Relaxed surfaces of LaP3O9 (C2221)

Miller indices refer to the conventional cell with roughly a = 8.6 Å, b = 11.3 Å, c = 7.4 Å. A slab's termination, or an adsorbate's site, needn't be the most stable one. Unless it was free, the lattice is the bulk crystal's, which may come from another functional.

A (110) slab with H added as an adsorbate (1 H, 4 La, 36 O and 12 P atoms, net moment 0.7 μB), relaxed in RPBE with the first 37 atoms held:
53
Lattice="7.2726 0 0 0 7.6146 0 0 0 27.8182" pbc="T T F"
O 7.059 0.391 6.626
O 2.939 1.235 6.618
O 2.636 6.212 6.805
La 2.485 3.688 6.951
O 0.113 3.556 7.141
O 4.846 3.946 7.056
P 3.196 7.527 7.326
O 4.769 7.264 7.515
P 6.207 0.373 7.83
P 6.039 3.394 7.814
O 5.697 1.906 8.263
O 2.631 0.163 8.844
O 2.502 3.505 9.238
O 6.671 7.405 9.156
O 6.13 4.16 9.252
O 3.339 5.698 10.078
P 2.957 7.269 10.336
P 2.923 4.214 10.523
P 5.912 3.866 10.828
O 4.215 0.296 10.857
O 4.329 3.569 10.99
O 1.692 7.397 11.139
O 6.613 2.606 11.296
La 6.56 0.067 11.521
O 6.296 5.14 11.557
O 1.974 4.168 11.674
O 5.299 0.361 13.644
O 0.977 1.333 13.761
La 0.713 3.874 13.797
O 0.659 6.414 14.022
O 5.581 3.589 14.179
O 2.944 7.376 14.328
P 1.36 0.059 14.49
O 3.058 4.103 14.462
P 4.35 0.407 14.795
P 4.316 3.461 14.982
O 3.934 1.891 15.24
O 1.128 0.346 16.076
O 4.757 7.327 16.089
O 0.665 3.67 16.421
O 4.626 4.015 16.472
O 1.802 5.798 17.221
P 1.319 4.311 17.598
P 1.291 7.324 17.552
P 4.292 3.766 18.029
O 2.657 3.599 18.089
O 7.217 7.286 18.217
O 2.423 0.383 18.275
O 4.851 2.447 18.491
La 4.829 7.595 18.471
O 4.748 5.025 18.737
H 6.822 4.55 18.881
O 0.508 4.333 18.953

A (110) slab with H added as an adsorbate (1 H, 4 La, 36 O and 12 P atoms, net moment 0.5 μB), relaxed in RPBE with the first 37 atoms held:
53
Lattice="7.2726 0 0 0 7.6146 0 0 0 27.8182" pbc="T T F"
O 7.059 0.391 6.626
O 2.939 1.235 6.618
O 2.636 6.212 6.805
La 2.485 3.688 6.951
O 0.113 3.556 7.141
O 4.846 3.946 7.056
P 3.196 7.527 7.326
O 4.769 7.264 7.515
P 6.207 0.373 7.83
P 6.039 3.394 7.814
O 5.697 1.906 8.263
O 2.631 0.163 8.844
O 2.502 3.505 9.238
O 6.671 7.405 9.156
O 6.13 4.16 9.252
O 3.339 5.698 10.078
P 2.957 7.269 10.336
P 2.923 4.214 10.523
P 5.912 3.866 10.828
O 4.215 0.296 10.857
O 4.329 3.569 10.99
O 1.692 7.397 11.139
O 6.613 2.606 11.296
La 6.56 0.067 11.521
O 6.296 5.14 11.557
O 1.974 4.168 11.674
O 5.299 0.361 13.644
O 0.977 1.333 13.761
La 0.713 3.874 13.797
O 0.659 6.414 14.022
O 5.581 3.589 14.179
O 2.944 7.376 14.328
P 1.36 0.059 14.49
O 3.058 4.103 14.462
P 4.35 0.407 14.795
P 4.316 3.461 14.982
O 3.934 1.891 15.24
O 1.127 0.337 16.078
O 4.76 7.328 16.088
O 0.571 3.662 16.329
O 4.634 4.006 16.477
O 1.734 5.755 17.201
P 1.254 4.256 17.51
P 1.278 7.295 17.546
O 2.574 3.489 17.938
P 4.212 3.771 18.022
O 7.212 7.306 18.227
O 2.432 0.31 18.273
O 4.783 2.477 18.536
La 4.829 7.572 18.469
O 4.443 5.078 18.733
O 0.305 4.229 18.776
H 0.725 4.437 19.637

A (110) slab (4 La, 36 O and 12 P atoms), relaxed in RPBE with the first 37 atoms held:
52
Lattice="7.2726 0 0 0 7.6146 0 0 0 27.8182" pbc="T T F"
O 7.059 0.391 6.626
O 2.939 1.235 6.618
O 2.636 6.212 6.805
La 2.485 3.688 6.951
O 0.113 3.556 7.141
O 4.846 3.946 7.056
P 3.196 7.527 7.326
O 4.769 7.264 7.515
P 6.207 0.373 7.83
P 6.039 3.394 7.814
O 5.697 1.906 8.263
O 2.631 0.163 8.844
O 2.502 3.505 9.238
O 6.671 7.405 9.156
O 6.13 4.16 9.252
O 3.339 5.698 10.078
P 2.957 7.269 10.336
P 2.923 4.214 10.523
P 5.912 3.866 10.828
O 4.215 0.296 10.857
O 4.329 3.569 10.99
O 1.692 7.397 11.139
O 6.613 2.606 11.296
La 6.56 0.067 11.521
O 6.296 5.14 11.557
O 1.974 4.168 11.674
O 5.299 0.361 13.644
O 0.977 1.333 13.761
La 0.713 3.874 13.797
O 0.659 6.414 14.022
O 5.581 3.589 14.179
O 2.944 7.376 14.328
P 1.36 0.059 14.49
O 3.058 4.103 14.462
P 4.35 0.407 14.795
P 4.316 3.461 14.982
O 3.934 1.891 15.24
O 1.144 0.357 16.066
O 4.771 7.311 16.08
O 0.605 3.609 16.163
O 4.645 3.972 16.473
O 1.588 5.722 17.059
P 1.073 4.19 17.49
P 1.238 7.208 17.507
O 2.508 3.462 17.802
P 4.082 3.725 17.992
O 7.162 7.368 18.178
O 2.429 0.15 18.265
La 4.79 7.501 18.367
O 4.643 2.412 18.515
O 0.225 4.21 18.697
O 4.34 5.049 18.696

A (110) slab (4 La, 36 O and 12 P atoms), relaxed in r2SCAN+rVV10:
52
Lattice="7.0997 0 0 0 7.3679 0 0 0 27.6385" pbc="T T F"
O 3.063 1.165 7.84
O 7.04 0.544 7.986
O 2.697 5.958 8.095
La 2.425 3.492 8.206
O 4.722 3.801 8.462
O 0.123 3.51 8.566
P 3.272 7.25 8.591
O 4.818 6.984 8.831
P 6.209 0.367 9.176
P 5.902 3.303 9.227
O 5.641 1.825 9.698
O 2.692 0.187 10.058
O 6.722 7.081 10.42
O 2.455 3.286 10.499
O 5.95 4.071 10.632
O 3.334 5.48 11.226
P 3.032 7.038 11.52
P 2.834 4.062 11.728
O 4.3 0.273 11.997
P 5.72 3.756 12.164
O 4.179 3.413 12.297
O 1.82 7.185 12.359
O 6.479 2.552 12.63
La 6.564 0.065 12.793
O 1.849 4.154 12.82
O 6.067 5.005 12.915
O 1.032 1.321 14.723
O 5.251 0.471 14.819
La 0.536 3.749 14.846
O 0.621 6.236 15.008
O 5.28 3.501 15.28
O 2.92 7.097 15.342
P 1.38 0.072 15.474
O 2.799 3.957 15.642
P 4.266 0.378 15.911
P 4.068 3.354 16.119
O 3.766 1.796 16.413
O 1.149 0.387 17.007
O 4.644 6.97 17.139
O 0.377 3.397 17.218
O 4.408 3.871 17.58
O 1.459 5.509 17.94
P 1.197 6.987 18.412
P 0.891 4.051 18.463
O 2.282 3.3 18.808
P 3.828 3.566 19.047
O 6.976 7.194 19.072
O 2.378 0.117 19.176
La 4.674 7.176 19.432
O 4.403 2.274 19.543
O 0.06 4.228 19.652
O 4.037 4.849 19.798

A (010) slab (4 La, 36 O and 12 P atoms), relaxed in r2SCAN+rVV10:
52
Lattice="7.3679 0 0 0 8.6521 0 0 0 28.0852" pbc="T T F"
O 0.291 0.265 7.81
O 3.393 8.388 7.81
P 3.302 0.13 9.196
P 0.382 8.522 9.196
O 3.841 1.445 9.723
O 7.211 7.207 9.723
O 1.842 0 9.882
O 6.984 1.015 10.142
O 4.068 7.638 10.142
O 1.162 2.98 10.87
O 2.522 5.673 10.87
P 7.31 2.129 11.157
P 3.742 6.523 11.157
O 6.102 3.032 11.298
La 3.633 3.146 11.251
La 0.051 5.506 11.251
O 4.95 5.62 11.298
O 0.222 1.372 12.536
O 3.462 7.28 12.536
O 5.526 0 12.64
O 3.344 1.175 12.623
O 0.34 7.477 12.623
P 7.027 0.022 13.187
P 4.025 8.63 13.187
O 3.375 4.101 13.426
O 0.309 4.552 13.426
O 7.058 0.226 14.659
O 3.993 8.427 14.659
P 0.341 4.348 14.898
P 3.343 4.304 14.898
O 1.842 4.326 15.445
O 3.906 2.954 15.549
O 7.028 3.151 15.462
O 4.024 5.501 15.462
O 7.146 5.698 15.549
La 7.317 1.18 16.834
O 2.418 1.294 16.788
O 1.266 7.358 16.788
La 3.734 7.472 16.834
P 3.626 2.197 16.929
P 0.058 6.455 16.929
O 4.846 1.347 17.215
O 6.206 7.306 17.215
O 3.3 3.312 17.943
O 0.384 5.341 17.943
O 5.526 4.326 18.203
O 0.157 2.881 18.362
O 3.527 5.771 18.362
P 6.986 4.196 18.889
P 4.066 4.456 18.889
O 3.974 4.062 20.275
O 7.077 4.591 20.275

A (011) slab (8 La, 72 O and 24 P atoms), relaxed in r2SCAN+rVV10 with the first 48 atoms held:
104
Lattice="8.6521 0 0 0 13.4555 0 0 0 29.947" pbc="T T F"
O 2.972 6.258 12.275
O 5.635 1.049 12.411
O 3.134 0.848 12.497
O 4.515 8.772 12.5
O 1.354 12.583 12.538
O 4.326 11.31 12.635
P 4.399 1.828 12.661
O 7.343 8.084 12.879
O 1.192 7.924 13.029
P 2.189 0 13.432
La 7.566 0 13.432
P 2.137 6.728 13.432
La 5.412 6.728 13.432
O 1.192 5.531 13.835
O 7.343 5.372 13.985
O 4.326 2.146 14.23
P 4.399 11.627 14.203
O 1.354 0.872 14.326
O 4.515 4.683 14.365
O 3.134 12.607 14.367
O 5.635 12.406 14.453
O 2.972 7.198 14.589
P 8.579 5.289 14.799
O 8.463 11.782 14.933
O 4.137 10.418 15.014
P 4.253 3.456 15.148
O 7.298 1.547 15.358
O 1.309 9.794 15.494
O 0.189 4.062 15.582
O 5.68 7.873 15.621
O 7.46 9.593 15.58
O 0 6.599 15.718
P 0.073 10.573 15.744
O 3.017 3.373 15.962
O 5.518 3.214 16.112
La 1.086 2.017 16.515
P 6.463 2.017 16.515
La 3.24 8.745 16.515
P 6.516 8.745 16.515
O 5.518 0.821 16.918
O 3.017 0.661 17.068
P 0.073 6.917 17.286
O 0 10.89 17.312
O 7.46 7.897 17.45
O 5.68 9.617 17.409
O 0.189 13.428 17.447
O 1.309 7.696 17.536
O 7.298 2.487 17.672
O 7.144 0.378 7.707
O 8.43 7.779 8.806
P 7.475 0.318 9.115
O 5.226 4.275 9.443
O 7.463 5.493 9.364
O 1.334 5.799 9.361
O 7.573 10.789 9.42
P 0.032 6.557 9.546
O 0.154 13.268 9.649
O 7.348 1.791 9.792
O 6.278 12.878 9.925
O 0.842 3.184 10.335
P 6.332 4.862 10.274
La 2.945 4.549 10.417
P 6.7 11.426 10.444
La 1.032 11.25 10.455
O 5.454 10.465 10.667
P 8.206 2.607 10.858
O 3.058 10.085 10.872
O 7.14 3.785 11.131
O 8.632 6.752 11.18
O 5.764 5.851 11.257
O 0.244 9.273 11.256
P 4.299 10.019 11.699
O 7.401 11.653 11.775
O 4.053 3.038 11.864
O 8.354 1.844 12.13
P 8.57 8.076 12.054
O 4.028 6.901 17.817
P 4.244 0.669 17.893
O 8.379 5.707 18.083
O 3.075 10.547 18.172
P 8.625 12.181 18.248
O 1.438 2.894 18.69
O 4.57 12.928 18.691
O 4.306 1.993 18.767
O 2.814 4.96 18.816
P 3.88 6.138 19.089
O 7.384 12.115 19.075
O 1.128 11.735 19.28
La 7.271 4.196 19.53
P 2.374 10.775 19.503
La 5.358 10.951 19.492
O 5.168 5.561 19.612
P 2.006 3.883 19.673
O 1.952 9.323 20.022
O 3.022 6.954 20.155
O 4.48 8.933 20.298
P 4.359 2.188 20.401
O 0.9 4.47 20.504
O 3.247 11.412 20.527
O 5.66 2.946 20.586
O 3.137 3.252 20.583
P 3.149 8.427 20.832
O 4.104 0.966 21.141
O 2.817 8.367 22.24

A (110) slab (6 La, 54 O and 18 P atoms), relaxed in r2SCAN+rVV10 with the first 30 atoms held:
78
Lattice="7.0997 0 0 0 7.3679 0 0 0 34.4989" pbc="T T F"
O 6.084 4.91 12.892
La 6.438 0 12.958
O 1.015 1.226 14.746
La 0.662 3.684 14.68
O 5.223 0.339 15.023
O 0.634 6.142 15.039
O 5.453 3.345 15.323
O 2.978 3.964 15.335
P 1.334 0 15.555
O 2.878 7.05 15.56
P 4.139 3.328 16.002
P 4.228 0.356 16.118
O 3.713 1.842 16.422
O 0.941 0.318 17.049
O 0.699 3.404 17.087
O 4.573 7.088 17.412
O 4.331 4.002 17.45
O 1.559 5.526 18.077
P 1.044 4.04 18.381
P 1.133 7.012 18.497
O 2.394 3.366 18.939
P 3.938 3.684 18.944
O 2.294 0.28 19.163
O 6.919 7.029 19.176
O 4.638 2.458 19.46
O 0.049 4.023 19.476
La 4.61 0 19.819
O 4.257 4.91 19.753
La 5.934 3.684 21.541
O 6.287 1.226 21.607
O 3.019 1.099 7.886
O 7.037 0.359 8.111
La 2.46 3.456 8.115
O 2.639 5.903 8.165
O 4.786 3.747 8.348
O 0.17 3.374 8.586
P 3.218 7.196 8.661
O 4.759 6.909 8.885
P 5.91 3.223 9.181
P 6.148 0.276 9.269
O 5.573 1.768 9.665
O 2.649 0.153 10.127
O 2.625 3.259 10.365
O 5.911 4.007 10.586
O 6.576 7.056 10.574
O 3.37 5.457 11.26
P 2.884 4.005 11.637
P 2.948 6.985 11.595
P 5.725 3.677 12.12
O 4.162 0.268 12.153
O 4.182 3.362 12.301
O 1.697 7.03 12.385
O 6.475 2.46 12.572
O 1.798 4.016 12.632
O 3.474 0.333 21.867
O 5.897 6.144 21.927
O 3.575 3.346 22.114
O 1.09 7.046 22.198
O 1.11 3.952 22.346
P 6.647 7.361 22.379
P 2.388 0.321 22.862
P 2.324 3.302 22.904
O 1.902 1.773 23.239
O 6.461 0.323 23.913
O 5.795 3.372 23.925
O 2.647 6.943 24.134
O 2.623 3.837 24.372
O 6.799 5.452 24.834
P 6.224 3.96 25.23
P 6.462 6.907 25.318
O 0.513 3.225 25.614
P 2.054 3.512 25.838
O 5.102 7.058 25.913
O 0.486 0.063 26.151
O 2.633 2.219 26.334
O 5.335 4.043 26.387
La 2.812 7.14 26.384
O 2.253 4.783 26.613
